Relaxed surfaces of PaYO4 (R-3m)

Miller indices refer to the conventional cell with roughly a = 3.8 Å, c = 36.6 Å. A slab's termination, or an adsorbate's site, needn't be the most stable one. Unless it was free, the lattice is the bulk crystal's, which may come from another functional.

A (10-14) slab (24 O, 6 Pa and 6 Y atoms), relaxed in r2SCAN:
36
Lattice="3.8559 0 0 0 13.1245 0 0 0 23.4992" pbc="T T F"
O 0 6.932 7.607
O 1.928 9.754 7.797
O 0 12.672 7.826
O 1.928 3.084 7.997
Pa 1.928 7.53 8.485
Pa 0 10.854 8.606
Y 0 3.983 8.717
Y 1.928 1.062 8.796
O 1.928 5.622 9.202
O 0 8.761 9.39
O 1.928 11.77 9.519
O 0 1.874 9.555
O 1.928 7.765 10.812
O 0 4.284 10.905
O 0 10.836 10.986
O 1.928 0.791 11.152
Y 1.928 5.266 11.676
Pa 0 8.609 11.701
Y 0 2.195 11.823
Pa 1.928 11.976 11.798
O 0 6.669 12.348
O 1.928 9.749 12.513
O 1.928 3.176 12.594
O 0 12.82 12.687
O 1.928 5.586 13.944
O 0 8.815 13.98
O 1.928 11.824 14.109
O 0 1.838 14.298
Y 0 6.398 14.703
Y 1.928 3.478 14.782
Pa 1.928 9.731 14.893
Pa 0 13.055 15.014
O 0 4.377 15.502
O 1.928 7.913 15.674
O 0 10.831 15.702
O 1.928 0.529 15.892

A (10-14) slab with H2O added as an adsorbate (2 H, 49 O, 12 Pa and 12 Y atoms), relaxed in r2SCAN with the first 40 atoms held:
75
Lattice="7.7117 0 0 0 13.1245 0 0 0 23.4992" pbc="T T F"
O 0 6.932 6.357
O 3.856 6.932 6.357
O 1.928 9.754 6.547
O 5.784 9.754 6.547
O 0 12.672 6.576
O 3.856 12.672 6.576
O 1.928 3.084 6.747
O 5.784 3.084 6.747
Pa 1.928 7.53 7.235
Pa 5.784 7.53 7.235
Pa 0 10.854 7.356
Pa 3.856 10.854 7.356
Y 1.928 1.062 7.546
Y 5.784 1.062 7.546
Y 0 3.983 7.467
Y 3.856 3.983 7.467
O 1.928 5.622 7.952
O 5.784 5.622 7.952
O 0 8.761 8.14
O 3.856 8.761 8.14
O 0 1.874 8.305
O 3.856 1.874 8.305
O 1.928 11.77 8.269
O 5.784 11.77 8.269
O 1.928 7.765 9.562
O 5.784 7.765 9.562
O 0 4.284 9.655
O 3.856 4.284 9.655
O 0 10.836 9.736
O 3.856 10.836 9.736
O 1.928 0.791 9.902
O 5.784 0.791 9.902
Y 1.928 5.266 10.426
Y 5.784 5.266 10.426
Pa 0 8.609 10.451
Pa 3.856 8.609 10.451
Pa 1.928 11.976 10.548
Pa 5.784 11.976 10.548
Y 0 2.195 10.573
Y 3.856 2.195 10.573
O 3.852 6.671 11.085
O 7.711 6.669 11.089
O 1.926 3.18 11.346
O 1.929 9.746 11.264
O 5.784 9.743 11.265
O 5.785 3.157 11.364
O 3.862 12.822 11.44
O 7.708 12.822 11.445
O 1.931 5.624 12.704
O 5.771 5.603 12.666
O 0.002 8.81 12.73
O 3.856 8.805 12.733
O 1.931 11.816 12.851
O 5.785 11.809 12.858
O 0.064 1.81 13.135
O 3.805 1.811 13.127
Y 7.695 6.425 13.44
Y 5.78 3.511 13.543
Y 3.862 6.421 13.452
Y 1.906 3.535 13.58
Pa 1.93 9.727 13.644
Pa 5.785 9.717 13.639
Pa 0 13.018 13.793
Pa 3.868 13.014 13.778
O 7.667 4.423 14.224
O 3.89 4.418 14.282
O 1.927 7.93 14.447
O 5.788 7.898 14.421
O 3.87 10.808 14.452
O 7.703 10.815 14.454
O 5.784 0.476 14.678
O 1.941 0.31 14.804
H 2.106 1.733 15.709
O 2.092 2.71 15.866
H 2.986 2.993 16.091

A (10-14) slab with H2O added as an adsorbate (2 H, 49 O, 12 Pa and 12 Y atoms), relaxed in r2SCAN with the first 40 atoms held:
75
Lattice="7.7117 0 0 0 13.1245 0 0 0 23.4992" pbc="T T F"
O 0 6.932 6.357
O 3.856 6.932 6.357
O 1.928 9.754 6.547
O 5.784 9.754 6.547
O 0 12.672 6.576
O 3.856 12.672 6.576
O 1.928 3.084 6.747
O 5.784 3.084 6.747
Pa 1.928 7.53 7.235
Pa 5.784 7.53 7.235
Pa 0 10.854 7.356
Pa 3.856 10.854 7.356
Y 1.928 1.062 7.546
Y 5.784 1.062 7.546
Y 0 3.983 7.467
Y 3.856 3.983 7.467
O 1.928 5.622 7.952
O 5.784 5.622 7.952
O 0 8.761 8.14
O 3.856 8.761 8.14
O 0 1.874 8.305
O 3.856 1.874 8.305
O 1.928 11.77 8.269
O 5.784 11.77 8.269
O 1.928 7.765 9.562
O 5.784 7.765 9.562
O 0 4.284 9.655
O 3.856 4.284 9.655
O 0 10.836 9.736
O 3.856 10.836 9.736
O 1.928 0.791 9.902
O 5.784 0.791 9.902
Y 1.928 5.266 10.426
Y 5.784 5.266 10.426
Pa 0 8.609 10.451
Pa 3.856 8.609 10.451
Pa 1.928 11.976 10.548
Pa 5.784 11.976 10.548
Y 0 2.195 10.573
Y 3.856 2.195 10.573
O 0 6.674 11.105
O 3.856 6.673 11.104
O 1.928 3.174 11.332
O 1.929 9.736 11.251
O 5.784 9.749 11.261
O 5.784 3.17 11.354
O 0.01 12.825 11.437
O 3.846 12.824 11.438
O 1.928 5.567 12.682
O 5.784 5.586 12.695
O 0.003 8.839 12.746
O 3.854 8.837 12.746
O 5.784 11.848 12.839
O 1.926 11.786 12.875
O 0.037 1.844 13.056
O 3.817 1.843 13.056
Y 1.928 3.484 13.522
Y 5.784 3.486 13.54
Y 0.006 6.398 13.453
Y 3.849 6.398 13.452
Pa 5.784 9.74 13.643
Pa 1.93 9.702 13.679
Pa 3.858 13.056 13.758
Pa 7.708 13.057 13.757
O 3.857 4.38 14.259
O 7.71 4.38 14.26
O 1.929 7.84 14.351
O 5.785 7.919 14.431
O 3.923 10.867 14.484
O 7.64 10.867 14.488
O 5.783 0.557 14.633
O 1.927 0.452 14.697
O 1.913 10.173 16.228
H 1.126 10.735 16.272
H 2.682 10.753 16.306
